Relaxed surfaces of ZnGa2O4 (Fd-3m)

Miller indices refer to the conventional cell with roughly a = 8.3 Å. A slab's termination, or an adsorbate's site, needn't be the most stable one. Unless it was free, the lattice is the bulk crystal's, which may come from another functional.

A (100) slab (24 Ga, 48 O and 12 Zn atoms), relaxed in r2SCAN+rVV10:
84
Lattice="8.3069 0 0 0 8.3069 0 0 0 26.4003" pbc="T T F"
Zn 7.268 1.038 7.595
O 2.162 0.187 7.887
O 4.068 1.89 7.887
O 6.417 4.239 7.887
O 8.12 6.145 7.887
O 0.179 2.256 7.953
O 6.051 8.128 7.953
Ga 2.199 2.087 8.115
O 1.923 4 8.106
Ga 0.011 4.276 8.115
Ga 6.219 6.108 8.115
O 4.307 6.384 8.106
Ga 4.031 8.296 8.115
Zn 5.173 3.134 8.891
Zn 1.057 7.25 8.891
Ga 2.099 4.176 10.036
Ga 4.131 6.208 10.036
O 8.194 0.113 10.122
O 6.343 1.963 10.122
O 1.965 2.167 10.056
O 0.091 4.041 10.055
O 6.139 6.342 10.055
O 4.265 8.217 10.056
Ga 0.023 2.1 10.156
O 4.074 4.233 10.154
O 2.156 6.151 10.154
Ga 6.207 8.283 10.156
Zn 3.115 1.038 11.163
Zn 7.268 5.192 11.16
O 6.333 0.105 12.097
O 8.204 1.971 12.097
Ga 4.154 4.151 12.139
O 2.179 4.254 12.051
O 4.051 6.13 12.051
Ga 2.076 6.233 12.139
Ga 6.22 2.084 12.157
Ga 0.01 8.299 12.157
O 4.256 2.172 12.266
O 6.131 4.047 12.255
O 0.099 6.337 12.255
O 1.974 8.211 12.266
Zn 1.072 3.115 13.2
Zn 5.159 7.268 13.2
O 6.131 2.183 14.145
O 4.256 4.058 14.135
O 1.974 6.326 14.135
O 0.099 8.2 14.145
Ga 6.22 4.146 14.243
Ga 0.01 6.238 14.243
O 4.051 0.1 14.35
O 2.179 1.976 14.35
Ga 4.154 2.079 14.262
O 8.204 4.259 14.303
O 6.333 6.125 14.303
Ga 2.076 8.304 14.262
Zn 7.268 1.038 15.24
Zn 3.115 5.192 15.237
O 2.156 0.079 16.246
O 4.074 1.997 16.246
Ga 0.023 4.13 16.244
Ga 6.207 6.254 16.244
O 0.091 2.189 16.345
O 1.965 4.063 16.345
O 6.343 4.267 16.279
O 8.194 6.117 16.279
O 4.265 6.32 16.345
O 6.139 8.195 16.345
Ga 4.131 0.023 16.365
Ga 2.099 2.054 16.365
Zn 5.173 3.096 17.509
Zn 1.057 7.287 17.509
Ga 6.219 0.122 18.285
Ga 0.011 1.955 18.285
O 1.923 2.231 18.294
Ga 2.199 4.143 18.285
Ga 4.031 6.241 18.285
O 4.307 8.153 18.294
O 0.179 3.974 18.447
O 6.051 6.409 18.447
O 8.12 0.085 18.514
O 6.417 1.991 18.514
O 4.068 4.34 18.514
O 2.162 6.043 18.514
Zn 7.268 5.192 18.805

A (310) slab (32 Ga, 64 O and 16 Zn atoms), relaxed in r2SCAN+rVV10:
112
Lattice="8.3069 0 0 0 13.1343 0 0 0 24.568" pbc="T T F"
O 2.369 5.622 6.933
O 5.906 5.343 7.027
Ga 4.207 5.729 7.286
O 0.266 0.745 7.374
O 3.918 7.615 7.631
O 3.826 0.78 7.771
Ga 1.99 7.275 7.811
Ga 1.938 0.845 7.851
Zn 1.417 4.295 7.919
O 0.107 7.409 7.854
Zn 3.762 9.612 8.094
O 6.054 2.71 8.33
O 6.261 9.387 8.279
O 2.238 2.674 8.448
O 1.918 9.148 8.414
Ga 4.228 2.583 8.513
Ga 8.19 9.197 8.477
Zn 7.338 1.292 8.712
Ga 6.279 4.555 8.686
O 4.169 4.549 8.863
O 8.158 11.029 8.855
O 8.222 4.679 9.03
O 4.304 11.163 9.038
Zn 5.351 7.871 9.085
Ga 6.308 11.103 9.109
Ga 4.124 13.09 9.523
O 6.118 12.983 9.595
O 2.142 0.119 9.658
O 6.317 6.39 9.701
Ga 8.255 6.578 9.655
O 1.958 6.689 9.669
Zn 0.987 11.778 10.227
O 4.025 1.863 10.279
O 0.058 8.472 10.296
O 0.096 2.021 10.387
Ga 2.073 1.983 10.397
Zn 3.115 5.237 10.374
Ga 2.021 8.548 10.38
O 4.033 8.628 10.423
Ga 8.248 3.911 10.918
O 6.313 4.049 10.857
Ga 4.13 10.512 11.028
O 6.113 10.622 10.982
O 1.944 3.834 11.055
O 2.148 10.386 11.052
O 4.239 12.41 11.421
O 8.187 5.819 11.486
Zn 5.188 2.675 11.641
Ga 6.183 5.842 11.581
Ga 6.207 12.509 11.573
Zn 7.247 9.2 11.735
O 8.182 12.534 11.708
O 4.217 5.986 11.769
Ga 8.284 1.313 12.237
O 6.311 1.191 12.304
O 1.941 1.456 12.273
O 6.095 7.738 12.295
Ga 4.13 7.881 12.331
O 2.158 8.003 12.264
O 0.063 3.208 12.799
Zn 3.094 13.128 12.833
Zn 1.035 6.519 12.927
O 4.028 9.794 12.86
Ga 2.029 3.352 12.987
Ga 2.053 9.819 12.995
O 4.034 3.375 13.082
O 0.085 9.919 13.147
O 6.097 5.36 13.513
Ga 8.283 11.816 13.54
O 6.302 11.942 13.516
O 1.959 11.707 13.586
O 2.159 5.145 13.711
Ga 4.095 5.283 13.65
O 8.186 0.566 14.145
Ga 6.174 0.646 14.188
Zn 7.269 3.957 14.194
O 4.25 7.173 14.181
Ga 6.227 7.212 14.171
O 4.211 0.722 14.272
O 8.178 7.331 14.289
Zn 5.141 10.55 14.341
O 6.112 2.505 14.899
Ga 4.102 2.616 14.913
O 2.164 2.804 14.867
O 6.296 9.075 14.91
Ga 8.278 9.239 15.045
O 1.965 9.346 14.973
Zn 1.198 1.323 15.483
O 4.068 4.515 15.538
O 0.151 11.165 15.53
Ga 2.154 11.226 15.459
O 0.015 4.645 15.705
O 4.005 11.299 15.713
Ga 2.126 4.639 15.882
Zn 3.185 7.902 15.856
O 6.392 6.52 16.12
Ga 0.074 6.611 16.055
Ga 4.036 13.131 16.091
O 6.072 0.046 16.154
O 1.9 6.484 16.238
O 2.108 12.942 16.289
Zn 7.916 12.717 16.474
Zn 5.571 4.899 16.649
O 4.26 1.785 16.714
Ga 6.092 8.349 16.717
Ga 6.143 1.919 16.757
O 7.979 8.414 16.797
O 8.071 1.579 16.937
O 4.42 8.449 17.194
Ga 0.053 3.465 17.282
O 1.752 3.851 17.541
O 6.522 3.572 17.635

A (100) slab (40 Ga, 80 O and 20 Zn atoms), relaxed in r2SCAN+rVV10 with the first 54 atoms held:
140
Lattice="8.3069 0 0 0 8.3069 0 0 0 34.7071" pbc="T T F"
O 6.135 2.172 14.143
O 4.249 4.058 14.143
O 1.981 6.325 14.143
O 0.095 8.212 14.143
Ga 2.077 0 14.238
Ga 4.153 2.077 14.238
Ga 6.23 4.153 14.238
Ga 0 6.23 14.238
O 4.058 0.095 14.334
O 2.172 1.981 14.334
O 8.212 4.249 14.334
O 6.325 6.135 14.334
Zn 7.268 1.038 15.277
Zn 3.115 5.192 15.277
O 2.172 0.095 16.22
O 4.058 1.981 16.22
O 6.325 4.249 16.22
O 8.212 6.135 16.22
Ga 4.153 0 16.315
Ga 2.077 2.077 16.315
Ga 0 4.153 16.315
Ga 6.23 6.23 16.315
O 0.095 2.172 16.411
O 1.981 4.058 16.411
O 4.249 6.325 16.411
O 6.135 8.212 16.411
Zn 5.192 3.115 17.354
Zn 1.038 7.268 17.354
O 1.981 2.172 18.297
O 0.095 4.058 18.297
O 6.135 6.325 18.297
O 4.249 8.212 18.297
Ga 6.23 0 18.392
Ga 0 2.077 18.392
Ga 2.077 4.153 18.392
Ga 4.153 6.23 18.392
O 8.212 0.095 18.487
O 6.325 1.981 18.487
O 4.058 4.249 18.487
O 2.172 6.135 18.487
Zn 3.115 1.038 19.43
Zn 7.268 5.192 19.43
O 6.325 0.095 20.373
O 8.212 1.981 20.373
O 2.172 4.249 20.373
O 4.058 6.135 20.373
Ga 0 0 20.469
Ga 6.23 2.077 20.469
Ga 4.153 4.153 20.469
Ga 2.077 6.23 20.469
O 4.249 2.172 20.564
O 6.135 4.058 20.564
O 0.095 6.325 20.564
O 1.981 8.212 20.564
Zn 7.268 1.038 7.592
O 2.162 0.187 7.885
O 4.068 1.89 7.885
O 6.417 4.239 7.885
O 8.12 6.145 7.885
O 0.18 2.256 7.951
O 6.051 8.128 7.951
Ga 2.199 2.088 8.113
O 1.923 4 8.105
Ga 0.011 4.276 8.113
Ga 6.219 6.108 8.113
O 4.307 6.384 8.105
Ga 4.031 8.296 8.113
Zn 5.173 3.134 8.892
Zn 1.057 7.249 8.892
Ga 2.1 4.177 10.035
Ga 4.13 6.207 10.035
O 8.194 0.113 10.121
O 6.343 1.964 10.121
O 1.965 2.167 10.053
O 0.091 4.041 10.053
O 6.139 6.342 10.053
O 4.265 8.216 10.053
Ga 0.023 2.099 10.153
O 4.074 4.233 10.156
O 2.156 6.151 10.156
Ga 6.207 8.284 10.153
Zn 3.115 1.038 11.156
Zn 7.268 5.192 11.155
O 2.178 4.254 12.049
O 4.053 6.13 12.049
O 6.333 0.103 12.092
O 8.204 1.974 12.092
Ga 4.152 4.156 12.146
Ga 2.078 6.228 12.146
Ga 6.225 2.082 12.16
Ga 0.005 8.301 12.16
O 4.257 2.174 12.259
O 6.133 4.05 12.259
O 0.097 6.334 12.259
O 1.973 8.209 12.259
Zn 1.054 3.131 13.199
Zn 5.176 7.252 13.199
Zn 1.054 3.099 21.508
Zn 5.176 7.285 21.508
O 6.133 2.18 22.448
O 4.257 4.056 22.448
O 1.973 6.328 22.448
O 0.097 8.203 22.448
Ga 6.225 4.148 22.547
Ga 0.005 6.236 22.547
Ga 2.078 0.002 22.561
Ga 4.152 2.074 22.561
O 8.204 4.257 22.616
O 6.333 6.127 22.616
O 4.053 0.101 22.658
O 2.178 1.976 22.658
Zn 7.268 1.038 23.553
Zn 3.115 5.192 23.552
O 2.156 0.079 24.551
O 4.074 1.997 24.551
Ga 0.023 4.131 24.554
O 6.343 4.266 24.586
O 8.194 6.118 24.586
Ga 6.207 6.253 24.554
Ga 4.13 0.023 24.672
Ga 2.1 2.054 24.672
O 0.091 2.189 24.654
O 1.965 4.063 24.655
O 4.265 6.321 24.655
O 6.139 8.195 24.654
Zn 5.173 3.096 25.816
Zn 1.057 7.288 25.816
Ga 6.219 0.122 26.594
Ga 0.011 1.954 26.594
O 1.923 2.23 26.602
Ga 2.199 4.142 26.594
Ga 4.031 6.241 26.594
O 4.307 8.153 26.602
O 8.12 0.085 26.822
O 6.417 1.992 26.822
O 0.18 3.974 26.756
O 4.068 4.34 26.822
O 2.162 6.043 26.822
O 6.051 6.409 26.756
Zn 7.268 5.192 27.115
